Relaxed crystal structures

ThCuPO (P4/nmm), relaxed in r2SCAN:
{"group": "P4/nmm", "origin": 2, "cell": {"a": 3.893, "c": 8.303}, "sites": [["Th", "2c", 0.25, 0.25, 0.1665], ["Cu", "2b", 0.75, 0.25, 0.5], ["P", "2c", 0.25, 0.25, 0.6681], ["O", "2a", 0.75, 0.25, 0]]}

CuGaO2 (R-3m), relaxed in HSEsol:
{"group": "R-3m", "cell": {"a": 2.95, "c": 16.987}, "sites": [["Cu", "3a", 0, 0, 0], ["Ga", "3b", 0, 0, 0.5], ["O", "6c", 0, 0, 0.108]]}

Cu3PS4 (P-43m), relaxed in r2SCAN:
{"group": "P-43m", "cell": {"a": 5.159}, "sites": [["P", "1a", 0, 0, 0], ["Cu", "3c", 0, 0.5, 0.5], ["S", "4e", 0.2355, 0.2355, 0.2355]]}

CuP3 (I-42d), relaxed in HSEsol:
{"group": "I-42d", "cell": {"a": 5.192, "c": 9.958}, "sites": [["Cu", "4a", 0, 0, 0], ["P", "4b", 0, 0, 0.5], ["P", "8d", 0.2578, 0.25, 0.125]]}

Cu3PSe2S2 (Fmm2), relaxed in r2SCAN:
{"group": "Fmm2", "cell": {"a": 7.484, "b": 7.615, "c": 10.52}, "sites": [["P", "4a", 0, 0, 0], ["Cu", "4a", 0, 0, 0.5083], ["Cu", "8b", 0.25, 0.25, 0.2325], ["S", "8d", 0.2298, 0, 0.1179], ["Se", "8c", 0, 0.2405, 0.8751]]}

Cu3PSe2S2 (P-421m), relaxed in r2SCAN:
{"group": "P-42_1m", "cell": {"a": 5.348, "c": 10.494}, "sites": [["Cu", "2a", 0, 0, 0], ["Cu", "2b", 0, 0, 0.5], ["Cu", "2c", 0, 0.5, 0.7295], ["P", "2c", 0, 0.5, 0.2628], ["Se", "4e", 0.2423, 0.7423, 0.136], ["S", "4e", 0.272, 0.772, 0.6211]]}

Cu3PSe3S (Cm), relaxed in HSEsol:
{"group": "Cm", "cell": {"a": 7.602, "b": 7.663, "c": 6.527, "beta": 126.15}, "sites": [["P", "2a", 0, 0, 0], ["Cu", "2a", 0.4887, 0, 0.0087], ["Cu", "4b", 0.4831, 0.2357, 0.4835], ["S", "2a", 0.3397, 0, 0.2314], ["Se", "2a", 0.8868, 0, 0.2483], ["Se", "4b", 0.8704, 0.2365, 0.754]]}

CuPSe (Pnma), relaxed in HSEsol:
{"group": "Pnma", "cell": {"a": 11.466, "b": 3.615, "c": 5.471}, "sites": [["Cu", "4c", 0.1538, 0.25, 0.1068], ["P", "4c", 0.0089, 0.25, 0.3705], ["Se", "4c", 0.1644, 0.75, 0.8202]]}

Cu3PSe3S (Pmn21), relaxed in HSEsol:
{"group": "Pmn2_1", "cell": {"a": 7.543, "b": 6.554, "c": 6.212}, "sites": [["Cu", "2a", 0, 0.1328, 0.008], ["Cu", "4b", 0.2584, 0.3157, 0.5], ["P", "2a", 0, 0.8238, 0.494], ["Se", "2a", 0, 0.1395, 0.6227], ["S", "2a", 0, 0.8185, 0.1597], ["Se", "4b", 0.2417, 0.6668, 0.6175]]}
